Relaxed structures: amorphous SiO2/HfO2 with an oxide layer of 50% Ca and 50% Mo

Each slab has the added oxide between SiO2 below and HfO2 above. Learned potentials melted, quenched and relaxed it. DFT then relaxed only its middle, for up to 12 steps.

A slab (Ca4Hf24Mo4O112Si24), relaxed in r2SCAN:
168
Lattice="10.5 0 0 0 10.5 0 0 0 30" pbc="T T F"
O 4.412 6.795 5.423
O 7.144 5.593 5.524
O 6.762 8.245 5.562
O 9.366 8.758 5.571
O 7.743 0.365 5.757
O 1.712 7.989 5.753
Si 6.051 6.814 5.938
O 9.973 4.476 6.005
O 1.966 5.513 5.959
Si 2.872 6.86 6.143
Si 7.913 9.271 6.151
O 7.751 3.126 6.302
Si 8.308 4.665 6.327
O 5.55 1.588 6.432
Si 0.274 8.526 6.391
Si 7.18 1.645 6.632
Si 0.908 4.649 6.864
O 0.64 10.018 6.882
O 3.124 0.401 6.983
O 1.903 3.441 7.387
O 5.881 6.712 7.549
Si 4.538 0.977 7.55
O 10.245 7.582 7.59
O 8.402 5.485 7.725
O 3.268 7.054 7.721
O 7.734 9.245 7.8
Si 1.796 0.036 7.853
O 4.245 4.676 7.925
O 7.498 1.3 8.21
O 0.429 5.288 8.297
Si 4.544 6.226 8.307
Si 3.195 3.532 8.399
Si 9.655 6.299 8.375
O 5.365 10.351 8.4
O 4.045 2.17 8.508
O 1.057 1.199 8.747
Si 6.973 10.341 8.759
O 2.264 9.379 8.898
O 2.667 3.87 9.904
O 4.687 6.483 9.854
O 9.555 6.591 9.992
O 9.713 0.133 10.302
Si 0.563 1.044 10.298
O 7.188 9.996 10.293
Si 2.175 9.234 10.489
O 0.976 8.231 10.819
O 1.757 0.208 11.099
O 0.224 2.348 11.137
Si 0.231 6.86 11.123
O 3.551 8.752 11.11
Si 8.403 0.001 11.232
O 6.522 5.061 11.231
O 1.272 5.652 11.261
Si 5.209 5.911 11.287
Si 2.478 4.545 11.367
O 7.928 1.44 11.82
O 3.866 5.17 11.884
O 4.9 2.056 12.117
O 5.43 7.289 12.182
O 8.604 9.421 12.387
O 2.018 3.447 12.5
O 9.911 7.123 12.526
Si 4.25 8.335 12.508
Ca 8.227 5.268 12.557
Si 0.448 2.884 12.701
Mo 6.486 2.119 12.829
O 9.847 3.932 13.063
Ca 3.11 1.204 13.347
Si 9.209 8.339 13.416
O 4.477 9.638 13.409
O 3.187 7.569 13.537
O 6.888 3.668 13.574
O 0.645 1.635 13.755
O 7.944 7.452 14.009
O 6.433 1.154 14.23
O 10.012 9.084 14.558
O 2.113 9.982 14.726
Mo 3.28 8.719 15.035
Hf 0.079 0.409 15.337
O 5.411 6.539 15.269
O 3.615 1.909 15.42
Mo 7.099 6.781 15.549
Ca 7.21 2.944 15.775
O 7.8 5.221 15.789
O 4.778 9.198 16.015
O 8.855 1.156 16.089
O 2.576 7.571 16.11
O 5.191 3.706 16.522
O 1.059 0.486 16.915
O 6.524 0.482 16.913
Ca 3.871 5.682 16.865
Mo 3.837 2.551 17.049
O 2.549 3.855 17.014
O 7.272 7.741 16.994
Si 5.223 10.116 17.325
Si 8.013 0.871 17.516
O 4.02 0.625 17.599
O 7.811 2.402 18.135
O 8.562 10.163 18.353
O 5.477 9.097 18.581
O 2.663 2.22 18.725
O 5.101 2.676 18.704
O 5.343 5.758 18.71
O 0.189 2.349 18.845
O 0.198 5.746 18.783
O 7.82 5.679 18.812
O 2.693 5.871 18.765
O 2.73 9.124 18.785
Hf 1.453 0.374 18.946
O 0.269 9.146 18.955
Hf 1.452 3.997 19.091
Hf 6.666 3.989 19.148
Hf 6.67 7.369 19.07
Hf 1.489 7.519 19.306
O 8.234 7.735 20.202
Hf 9.359 5.76 20.268
Hf 4.102 9.338 20.336
Hf 9.238 9.548 20.273
Hf 4.058 2.122 20.371
Hf 9.349 2.231 20.369
Hf 4.023 5.754 20.372
O 2.847 0.467 20.502
O 8.18 3.894 20.462
O 2.926 3.998 20.505
O 8.189 0.684 20.647
O 0.244 0.535 20.714
O 2.954 7.513 20.716
O 5.495 7.502 20.719
O 5.314 0.512 20.785
O 0.218 4.095 20.776
O 5.501 4.093 20.798
O 0.207 7.365 20.836
O 9.565 2.28 22.436
O 9.564 5.779 22.436
O 9.564 9.279 22.436
O 4.311 2.281 22.46
O 4.31 5.78 22.459
O 4.31 9.28 22.459
O 1.593 2.273 22.645
O 6.838 2.282 22.643
O 1.592 5.775 22.642
O 6.837 5.78 22.644
O 1.593 9.275 22.645
O 6.835 9.281 22.646
Hf 0.479 0.524 22.924
Hf 5.723 0.531 22.941
Hf 0.478 4.024 22.921
Hf 5.723 4.03 22.942
Hf 0.478 7.525 22.921
Hf 5.723 7.529 22.941
Hf 3.058 2.274 24.043
Hf 8.315 2.279 24.023
Hf 3.057 5.774 24.041
Hf 8.315 5.778 24.023
Hf 3.059 9.274 24.043
Hf 8.314 9.279 24.023
O 4.353 0.528 24.415
O 9.606 0.529 24.391
O 4.354 4.028 24.417
O 9.609 4.026 24.392
O 4.354 7.526 24.416
O 9.608 7.53 24.39
O 1.91 0.524 24.464
O 7.167 0.532 24.458
O 1.911 4.024 24.459
O 7.169 4.031 24.459
O 1.91 7.524 24.459
O 7.168 7.529 24.458

A slab (Ca4Hf24Mo4O112Si24), relaxed in r2SCAN:
168
Lattice="10.5 0 0 0 10.5 0 0 0 30" pbc="T T F"
O 4.008 6.889 5.399
O 0.987 2.714 5.537
O 1.86 5.415 5.525
O 1.375 8.033 5.583
O 0.278 0.039 5.73
O 5.607 4.732 5.769
O 6.736 7.254 5.784
O 9.162 8.438 5.937
Si 2.464 6.873 5.996
O 5.872 1.86 6.12
Si 5.41 6.345 6.093
Si 0.933 4.253 6.159
Si 0.179 8.973 6.236
O 9.908 4.815 6.264
Si 1.073 1.298 6.389
O 6.916 9.828 6.383
O 2.594 0.757 6.61
Si 6.163 3.413 6.587
O 7.766 3.491 6.605
Si 7.649 8.38 6.575
Si 6.219 0.589 7.117
Si 8.824 4.387 7.405
O 2.664 7.051 7.616
O 1.383 4.031 7.688
O 5.21 6.527 7.692
O 4.829 0.07 7.813
O 0.377 8.959 7.834
O 0.527 1.597 7.919
Si 3.307 0.58 8.065
O 5.564 3.476 8.087
O 8.032 5.595 8.085
O 7.292 1.156 8.229
O 7.77 8.082 8.185
Si 3.836 6.4 8.543
O 9.531 3.603 8.645
O 3.392 2.081 8.687
Si 0.557 3.048 8.667
O 3.46 4.846 8.665
Si 4.21 3.451 8.951
O 2.446 10.055 9.027
Si 8.012 6.819 9.144
Si 1.156 9.093 9.226
Si 7.406 1.472 9.822
O 1.404 7.636 9.877
O 4.219 7.107 9.974
O 9.289 7.173 10.052
O 8.966 1.139 10.243
O 1.123 2.905 10.161
O 6.795 6.556 10.158
O 0.155 9.699 10.345
O 6.491 0.261 10.502
O 7.034 2.827 10.515
O 0.402 5.323 10.464
O 4.318 3.369 10.585
Si 0.23 6.909 10.774
Si 5.524 7.091 10.963
Si 9.622 0.041 11.18
Si 0.873 4.06 11.275
O 5.906 8.51 11.684
Si 6.708 9.913 11.838
Si 3.463 3.254 11.938
O 2.282 4.368 12.021
O 2.702 9.442 12.024
O 8.406 9.742 11.989
O 5.23 6.032 12.145
O 0.149 0.771 12.31
O 2.801 1.808 12.269
O 0.388 7.198 12.321
O 10.313 3.508 12.354
Ca 6.777 2.769 12.661
Mo 2.25 0.142 13.113
O 4.533 3.667 13.099
O 6.31 0.247 13.179
Si 10.146 2.138 13.183
O 8.629 1.877 13.525
Si 5.045 5.202 13.509
Ca 1.862 7.299 13.855
O 3.777 0.242 14.181
O 6.452 4.808 14.215
O 1.295 9.696 14.232
O 3.912 6.01 14.346
Ca 8.37 10.31 14.448
O 0.63 2.063 14.459
Mo 5.314 0.558 15.228
O 6.213 2.098 15.248
O 8.69 8.167 15.152
O 6.379 9.781 15.637
O 8.736 3.427 16.149
Hf 6.906 4.069 16.118
O 2.141 6.513 16.084
O 4.625 4.25 16.167
Hf 10.374 2.318 16.318
Mo 3.891 5.829 16.398
O 9.073 0.617 16.45
O 7.587 6.008 16.548
O 5.113 6.967 16.62
O 4.359 0.637 16.734
Mo 8.582 7.451 16.715
O 1.228 3.545 17.027
O 10.232 6.96 17.033
O 0.985 0.582 17.192
O 2.82 8.668 17.567
Hf 2.722 0.097 17.893
O 8.211 8.783 17.921
O 6.392 4.091 18.046
Hf 1.601 7.153 17.981
Hf 9.65 10.441 18.163
O 3.285 5.697 18.259
O 3.005 2.076 18.724
O 10.175 2.11 18.68
O 0.419 8.878 18.727
Hf 1.357 3.428 18.968
O 0.692 5.412 19.029
O 8.195 0.525 19.517
O 8.072 6.298 19.499
Hf 6.604 4.935 19.741
O 2.701 10.356 19.911
O 2.393 7.401 20.072
Ca 6.813 9.363 20.05
Hf 4.074 2.032 20.417
Hf 9.115 2.066 20.413
O 8.097 3.788 20.39
O 2.753 3.882 20.441
Hf 9.671 5.568 20.352
Hf 3.457 5.769 20.358
O 5.306 6.508 20.433
Hf 1.283 9.112 20.504
O 5.328 0.492 20.777
O 0.066 3.614 20.82
O 5.289 3.639 20.793
O 0.061 0.268 20.863
O 10.461 7.3 20.944
O 3.907 1.988 22.496
O 9.157 1.991 22.485
O 3.907 5.487 22.496
O 9.161 5.493 22.482
O 3.903 8.995 22.497
O 9.157 9.002 22.482
O 1.189 1.992 22.688
O 6.435 1.989 22.69
O 1.189 5.489 22.684
O 6.435 5.492 22.683
O 1.186 8.993 22.689
O 6.433 8.992 22.683
Hf 0.072 0.244 22.97
Hf 5.318 0.241 22.98
Hf 0.074 3.74 22.967
Hf 5.322 3.74 22.977
Hf 0.076 7.241 22.965
Hf 5.32 7.241 22.977
Hf 2.659 1.988 24.082
Hf 7.912 1.99 24.073
Hf 2.658 5.486 24.08
Hf 7.911 5.492 24.067
Hf 2.657 8.99 24.083
Hf 7.91 8.992 24.069
O 9.206 0.244 24.445
O 9.206 3.742 24.438
O 9.208 7.244 24.435
O 1.511 0.242 24.503
O 3.954 0.24 24.458
O 6.765 0.239 24.502
O 1.51 3.741 24.503
O 3.955 3.736 24.453
O 6.766 3.744 24.498
O 1.513 7.238 24.498
O 3.956 7.239 24.453
O 6.767 7.243 24.496

A slab (Ca4Hf24Mo4O112Si24), relaxed in r2SCAN:
168
Lattice="10.5 0 0 0 10.5 0 0 0 30" pbc="T T F"
O 7.545 0.778 5.317
O 10.329 0.141 5.433
O 1.851 8.677 5.545
O 4.796 1.503 5.661
O 2.276 0.732 5.811
O 6.737 3.185 5.829
O 2.401 5.958 5.763
Si 8.825 0.057 6.045
O 4.416 7.71 6.046
O 8.548 8.969 6.04
Si 6.364 1.635 6.074
Si 1.202 10.078 6.138
O 6.147 5.694 6.241
Si 2.773 7.508 6.198
O 2.776 3.269 6.321
Si 3.366 1.736 6.428
Si 2.027 4.667 6.731
O 0.393 4.509 6.777
Si 6.69 4.343 6.941
O 9.346 6.672 6.981
Si 5.548 6.995 7.002
Si 8.456 7.984 7.306
O 8.212 4.478 7.484
O 6.854 7.806 7.514
O 8.913 0.657 7.577
Si 9.656 5.201 7.592
O 6.475 1.238 7.656
O 0.888 9.844 7.729
O 2.497 7.604 7.798
O 3.584 1.217 7.943
O 5.593 3.934 8.084
O 2.55 5.073 8.219
O 4.798 6.534 8.363
Si 7.773 1.135 8.64
O 9.142 8.653 8.611
Si 3.217 6.475 8.709
Si 0.05 9.358 9.031
O 10.115 5.268 9.14
O 8.219 2.524 9.343
Si 3.935 1.072 9.491
Si 5.337 3.676 9.656
O 7.422 0.177 9.907
O 5.152 2.073 9.881
O 0.834 8.251 9.941
O 10.306 0.091 10.076
O 4.353 10.101 10.072
O 2.588 1.498 10.31
O 3.959 4.231 10.294
O 3.082 6.774 10.256
O 6.634 4.316 10.37
Si 10.363 5.014 10.709
Si 7.855 3.319 10.752
O 1.379 4.477 10.989
O 9.276 3.937 11.231
Si 7.324 0.613 11.488
Si 2.892 4.276 11.504
O 10.195 6.418 11.49
Si 0.544 7.79 11.486
Si 10.217 0.035 11.712
O 7.173 2.209 11.71
Si 4.593 9.816 11.678
Si 3.297 7.064 11.821
Si 2.434 1.397 11.923
O 4.403 8.23 12.03
O 6.085 10.278 12.115
O 8.748 0.409 12.228
O 10.332 9.016 12.21
O 0.898 1.021 12.293
O 3.483 0.262 12.445
O 1.895 7.61 12.35
O 2.872 2.917 12.456
O 3.444 5.53 12.452
O 7.332 4.819 12.897
O 7.087 7.333 13.963
Mo 7.191 5.639 14.393
Ca 3.506 4.184 14.781
O 5.588 5.017 15.007
O 9.502 8.981 14.991
O 8.757 5.051 15.227
Ca 10.182 3.092 15.295
O 1.444 4.369 15.336
O 0.253 0.907 15.642
Ca 7.274 8.872 15.635
O 6.4 0.709 15.681
Mo 0.132 9.702 16.115
O 1.661 8.844 16.183
O 4.597 2.832 16.317
O 7.015 6.486 16.58
O 3.463 5.632 16.685
O 3.818 0.164 16.774
Mo 5.171 1.222 16.818
Hf 1.462 5.284 17.124
Hf 5.399 5.226 17.212
O 10.222 3.954 17.291
Hf 8.688 5.532 17.312
O 10.429 6.642 17.297
O 7.128 4.011 17.366
O 5.998 9.045 17.379
O 9.782 9.459 17.69
Ca 3.506 8.565 17.872
O 5.728 1.468 18.6
O 5.198 6.67 18.737
O 1.155 1.539 18.772
O 1.794 4.217 18.818
O 8.373 7.184 18.881
O 8.687 1.959 18.995
O 5.136 4.157 18.96
O 1.741 6.628 19.023
Hf 0.15 8.128 19.114
Hf 6.484 8.308 19.082
Hf 0.03 3.1 19.196
O 8.783 4.556 19.209
O 1.813 9.258 19.22
Hf 7.014 3.218 19.253
O 4.72 9.248 19.745
O 7.166 9.866 20.151
Hf 1.492 0.422 20.308
O 10.131 9.752 20.343
Hf 5.197 0.481 20.447
Hf 8.673 0.601 20.489
Mo 1.911 5.427 20.477
Hf 5.061 5.557 20.488
Hf 8.473 5.98 20.564
O 3.362 1.223 20.798
O 3.276 4.357 20.831
O 0.329 4.536 20.78
O 6.86 4.566 20.773
O 6.835 1.817 20.944
O 6.721 7.066 20.944
O 10.265 7.07 20.862
O 10.397 1.819 20.982
O 3.281 6.795 20.995
O 1.592 0.563 22.597
O 5.101 0.562 22.597
O 8.611 0.564 22.597
O 1.599 5.812 22.605
O 5.1 5.812 22.602
O 8.602 5.814 22.6
O 1.599 3.091 22.791
O 5.1 3.087 22.793
O 8.602 3.09 22.788
O 1.598 8.338 22.793
O 5.099 8.337 22.794
O 8.6 8.34 22.789
Hf 3.347 1.976 23.08
Hf 6.853 1.975 23.079
Hf 10.35 1.972 23.082
Hf 3.347 7.223 23.087
Hf 6.85 7.224 23.084
Hf 10.348 7.221 23.085
Hf 1.599 4.557 24.187
Hf 5.101 4.559 24.184
Hf 8.602 4.557 24.182
Hf 1.597 9.81 24.181
Hf 5.1 9.809 24.181
Hf 8.602 9.809 24.18
O 3.346 0.603 24.549
O 6.852 0.602 24.549
O 10.351 0.601 24.56
O 3.349 3.411 24.608
O 6.851 3.41 24.607
O 10.35 3.406 24.61
O 10.346 5.849 24.558
O 3.35 5.852 24.56
O 6.852 5.851 24.555
O 3.348 8.663 24.609
O 6.85 8.662 24.607
O 10.347 8.658 24.609

A slab (Ca4Hf24Mo4O112Si24), relaxed in r2SCAN:
168
Lattice="10.5 0 0 0 10.5 0 0 0 30" pbc="T T F"
O 3.939 5.173 5.447
O 6.318 6.711 5.424
O 8.316 8.392 5.603
O 9.181 1.003 5.744
O 1.421 1.264 5.678
O 1.202 4.577 5.742
O 3.978 0.631 5.879
O 8.992 4.563 5.941
O 5.67 9.144 5.911
O 0.269 9.429 5.879
O 10.44 6.802 5.95
O 6.534 1.057 6.103
Si 5.37 5.598 6.116
Si 6.825 8.054 6.185
Si 0.126 0.5 6.261
O 6.305 4.277 6.272
Si 2.709 4.539 6.335
Si 9.786 8.22 6.309
Si 10.389 5.257 6.423
Si 2.78 1.459 6.547
Si 5.329 0.082 6.553
O 3.137 3.019 6.632
Si 7.97 1.132 6.826
Si 7.769 4.099 6.931
O 8.038 2.604 7.461
O 4.993 6.322 7.516
O 2.613 5.385 7.719
O 7.034 8.044 7.814
O 0.086 0.824 7.874
O 9.595 8.329 7.924
O 8.042 10.459 7.937
O 2.591 0.856 8.048
O 10.423 5.112 8.058
O 5.168 0.045 8.176
O 7.86 4.992 8.28
Si 8.206 8.943 8.503
Si 3.793 6.082 8.559
Si 1.27 0.757 8.975
Si 9.235 4.966 9.15
O 3.276 7.418 9.302
O 4.377 5.1 9.703
O 1.248 9.849 9.744
Si 5.062 0.235 9.789
O 1.196 1.952 10.046
O 9.364 3.646 10.074
O 8.195 8.864 10.118
O 9.08 6.172 10.216
O 6.531 0.612 10.426
O 4.002 1.352 10.353
O 4.703 9.29 10.425
O 5.778 3.08 10.58
Si 3.748 8.046 10.737
Si 5.027 5.392 11.157
O 6.642 5.564 11.226
Si 1.211 9.45 11.315
Si 6.587 1.912 11.393
Si 4.341 2.605 11.492
Si 8.152 5.968 11.525
O 4.492 6.882 11.59
O 2.489 8.528 11.63
O 10.394 8.584 11.588
Si 8.785 8.756 11.631
Si 1.374 1.891 11.656
Si 9.241 3.341 11.658
O 8.066 2.272 11.909
O 1.22 0.35 12.155
O 2.772 2.536 12.163
O 0.14 2.794 12.21
O 4.383 4.285 12.169
O 8.83 4.758 12.434
O 8.256 7.341 12.367
O 5.396 1.831 12.562
O 8.404 9.944 12.607
Ca 3.457 3.901 14.308
O 1.199 3.862 14.423
O 7.013 1.083 14.505
O 9.879 1.577 14.567
Hf 8.714 10.34 14.562
O 10.352 9.126 14.693
Ca 8.448 6.222 14.943
O 7.3 8.609 14.919
O 4.107 1.912 15.283
Mo 0.127 2.95 15.431
O 6.114 3.656 15.548
Mo 5.831 1.848 15.581
O 5.05 10.077 15.74
O 9.34 4.067 15.942
O 4.984 7.155 16.004
O 1.611 7.404 16.063
Mo 5.941 8.649 16.096
O 3.616 5.003 16.291
O 9.311 7.518 16.397
Mo 0.376 8.638 16.385
O 8.832 10.318 16.571
O 1.134 2.355 16.751
O 1.296 10.117 16.846
O 7.328 6.02 16.925
Hf 5.54 5.099 17.037
O 6.521 1.466 17.177
Hf 2.823 6.473 17.512
O 6.631 8.887 17.737
Hf 2.136 1.08 18.123
Ca 8.378 3.955 18.116
Hf 7.993 0.389 18.291
Hf 8.473 7.278 18.312
O 0.059 8.28 18.277
O 3.309 8.33 18.267
O 3.993 1.502 18.393
O 4.533 6.02 18.505
O 9.22 1.91 18.663
O 6.184 4.084 18.676
O 9.548 5.686 18.706
O 1.738 5.546 18.799
O 8.512 9.191 19.292
O 1.556 2.425 19.414
O 1.598 10.231 19.602
O 7.012 6.73 19.711
O 6.659 0.812 19.779
Hf 5.014 1.845 20.057
Hf 3.097 8.803 20.107
Hf 5.474 5.565 20.194
Hf 0.372 5.792 20.211
Hf 10.461 9.047 20.209
Hf 10.412 2.122 20.311
Ca 6.478 8.939 20.401
O 1.55 7.641 20.511
O 9.811 3.95 20.733
O 4.185 0.114 20.761
O 9.669 0.322 20.849
O 4.55 3.753 20.775
O 9.555 7.286 20.773
O 4.455 7.372 20.783
O 0.357 2.047 22.422
O 5.608 2.048 22.424
O 0.358 5.557 22.42
O 5.608 5.553 22.424
O 0.359 9.055 22.421
O 5.608 9.054 22.424
O 3.08 2.058 22.617
O 8.33 2.058 22.617
O 3.081 5.557 22.618
O 8.329 5.557 22.616
O 3.08 9.056 22.617
O 8.332 9.056 22.617
Hf 4.196 0.307 22.907
Hf 9.446 0.307 22.905
Hf 4.195 3.808 22.91
Hf 9.443 3.809 22.907
Hf 4.195 7.308 22.907
Hf 9.446 7.307 22.905
Hf 1.61 2.054 24.006
Hf 6.86 2.054 24.008
Hf 1.609 5.556 24.006
Hf 6.86 5.556 24.008
Hf 1.61 9.055 24.006
Hf 6.862 9.055 24.007
O 0.316 0.307 24.378
O 2.757 0.306 24.43
O 5.568 0.307 24.38
O 8.008 0.306 24.43
O 0.317 3.808 24.376
O 2.757 3.806 24.434
O 5.567 3.806 24.381
O 8.008 3.808 24.434
O 0.316 7.308 24.378
O 2.757 7.306 24.431
O 5.567 7.31 24.38
O 8.009 7.305 24.432

A slab (Ca4Hf24Mo4O112Si24), relaxed in r2SCAN:
168
Lattice="10.5 0 0 0 10.5 0 0 0 30" pbc="T T F"
O 1.486 5.811 5.327
O 1.448 0.438 5.621
O 2.027 2.975 5.583
O 0.643 8.482 5.684
O 9.312 0.175 6.002
O 3.98 1.221 5.998
Si 1.259 4.335 6.041
O 10.128 4.132 6.08
O 6.756 0.891 6.164
Si 1.515 7.2 6.236
O 5.111 9.277 6.245
Si 0.287 9.986 6.243
Si 2.407 1.551 6.317
O 3.102 7.544 6.45
Si 5.26 0.381 6.569
Si 8.188 0.898 6.976
Si 4.492 8.036 7.128
O 8.543 2.497 7.303
Si 9.067 4.085 7.335
O 7.865 5.227 7.257
O 5.612 6.841 7.324
O 1.867 4.511 7.544
O 0.76 6.857 7.642
O 2.063 1.444 7.947
O 0.387 9.993 7.866
Si 6.961 6.324 8.122
O 5.217 0.581 8.17
O 8.077 10.421 8.321
Si 0.943 5.465 8.464
O 10.018 4.666 8.586
O 7.754 7.709 8.555
O 4.125 8.691 8.585
Si 0.948 0.635 8.867
Si 7.788 9.145 9.28
Si 4.861 9.972 9.278
O 0.039 1.8 9.585
O 6.455 5.747 9.574
O 1.77 5.668 9.813
O 6.285 9.414 9.832
O 1.51 10.442 10.164
O 8.938 9.021 10.412
O 4.022 10.235 10.652
O 2.286 8.122 10.8
Si 1.533 6.708 11.01
O 10.43 6.878 11.09
Si 2.519 9.694 11.127
O 6.74 1.547 11.219
Si 10.369 2.159 11.168
Si 6.6 5.949 11.194
O 9.577 3.575 11.272
O 7.769 7.022 11.538
Si 9.193 7.883 11.597
O 7.122 4.526 11.776
O 9.509 0.963 11.882
O 5.132 6.211 11.918
O 1.274 2.424 12.028
O 2.331 6.079 12.296
O 7.09 9.63 12.297
Mo 7.672 0.746 12.375
Si 8.52 4.055 12.4
O 2.406 10.04 12.667
Si 3.844 6.425 12.927
O 9.753 8.47 12.96
Ca 4.763 9.835 13.121
O 8.274 2.745 13.323
O 9.112 5.214 13.382
Si 1.871 2.552 13.512
O 3.735 7.896 13.481
O 3.475 2.179 13.691
Ca 1.295 8.392 13.842
O 6.749 0.873 14.033
O 3.86 5.375 14.219
O 1.642 3.982 14.3
O 1.07 1.459 14.446
O 7.507 6.901 14.526
O 5.768 3.224 14.825
Si 4.378 2.46 15.028
O 5.686 9.057 15.017
Hf 7.586 2.279 15.188
Si 2.753 4.761 15.239
Mo 8.9 5.692 15.213
O 10.405 6.426 15.475
O 8.844 3.941 15.631
O 9.08 0.945 15.793
Mo 6.604 7.857 15.823
Mo 0.326 0.689 15.911
O 4.51 1.116 15.927
O 0.677 9.504 15.865
O 3.517 3.479 15.995
O 2.392 5.683 16.509
O 5.364 6.835 16.518
Ca 5.698 4.607 16.762
O 7.669 8.942 16.802
O 7.923 6.062 16.86
O 3.374 9.539 17.047
O 6.964 2.51 17.065
Si 4.448 0.213 17.27
O 0.984 1.39 17.365
O 5.85 0.005 18.068
O 4.1 4.473 18.532
Hf 2.792 6.026 18.489
O 3.66 0.87 18.623
Ca 2.488 2.787 18.673
O 9.164 4.244 18.725
O 9.104 7.903 18.748
O 8.692 0.801 18.772
Hf 7.785 2.72 18.815
O 6.649 4.479 18.795
O 3.967 7.691 18.794
O 6.627 7.654 18.825
Hf 7.603 9.456 18.797
Hf 2.652 9.24 18.925
Hf 7.928 6.088 19.005
O 1.47 7.543 19.099
O 1.458 4.824 19.31
O 0.894 9.869 19.794
O 6.272 2.337 20.076
O 0.868 2.355 20.098
Hf 5.018 0.787 20.246
Hf 10.344 8.007 20.215
Hf 10.099 0.847 20.258
Hf 10.402 4.136 20.275
Hf 5.169 4.317 20.266
Hf 5.285 7.677 20.326
O 6.274 9.622 20.421
O 9.368 6.093 20.622
O 3.849 2.589 20.731
O 8.922 2.587 20.75
O 3.838 5.986 20.696
O 6.467 6.013 20.656
O 8.997 9.539 20.735
O 3.676 9.56 20.662
O 4.938 0.8 22.378
O 10.185 0.81 22.366
O 4.942 4.303 22.376
O 10.187 4.307 22.37
O 4.942 7.795 22.381
O 10.189 7.804 22.371
O 2.411 0.795 22.562
O 7.657 0.81 22.57
O 2.412 4.295 22.564
O 7.66 4.312 22.575
O 2.416 7.794 22.569
O 7.66 7.807 22.573
Hf 3.528 2.547 22.856
Hf 8.773 2.56 22.855
Hf 3.53 6.043 22.859
Hf 8.775 6.059 22.859
Hf 3.528 9.546 22.861
Hf 8.773 9.559 22.853
Hf 0.938 0.798 23.95
Hf 6.189 0.805 23.964
Hf 0.939 4.295 23.954
Hf 6.189 4.305 23.966
Hf 0.94 7.796 23.955
Hf 6.191 7.803 23.968
O 4.895 2.555 24.333
O 10.145 2.555 24.326
O 4.892 6.047 24.341
O 10.143 6.053 24.332
O 4.892 9.552 24.34
O 10.142 9.559 24.324
O 2.087 2.544 24.377
O 7.338 2.556 24.386
O 2.084 6.043 24.378
O 7.337 6.059 24.392
O 2.083 9.545 24.378
O 7.335 9.556 24.383
